Relaxed crystal structures

Rb2CrCl4 (I4/mmm), relaxed in r2SCAN:
{"group": "I4/mmm", "cell": {"a": 5.027, "c": 15.948}, "sites": [["Rb", "4e", 0, 0, 0.3598], ["Cr", "2a", 0, 0, 0], ["Cl", "4c", 0, 0.5, 0], ["Cl", "4e", 0, 0, 0.1534]]}

Sr2CoO4 (I4/mmm), relaxed in r2SCAN:
{"group": "I4/mmm", "cell": {"a": 3.75, "c": 12.553}, "sites": [["Sr", "4e", 0, 0, 0.3555], ["Co", "2a", 0, 0, 0], ["O", "4c", 0, 0.5, 0], ["O", "4e", 0, 0, 0.1566]]}

K2CrF4 (I4/mmm), relaxed in r2SCAN:
{"group": "I4/mmm", "cell": {"a": 4.22, "c": 12.767}, "sites": [["K", "4e", 0, 0, 0.3584], ["Cr", "2a", 0, 0, 0], ["F", "4c", 0, 0.5, 0], ["F", "4e", 0, 0, 0.1562]]}

Tl2CrCl4 (I4/mmm), relaxed in r2SCAN:
{"group": "I4/mmm", "cell": {"a": 4.981, "c": 15.688}, "sites": [["Tl", "4e", 0, 0, 0.3597], ["Cr", "2a", 0, 0, 0], ["Cl", "4c", 0, 0.5, 0], ["Cl", "4e", 0, 0, 0.1549]]}

K2CrCl4 (I4/mmm), relaxed in r2SCAN:
{"group": "I4/mmm", "cell": {"a": 4.973, "c": 15.325}, "sites": [["K", "4e", 0, 0, 0.3615], ["Cr", "2a", 0, 0, 0], ["Cl", "4c", 0, 0.5, 0], ["Cl", "4e", 0, 0, 0.1593]]}
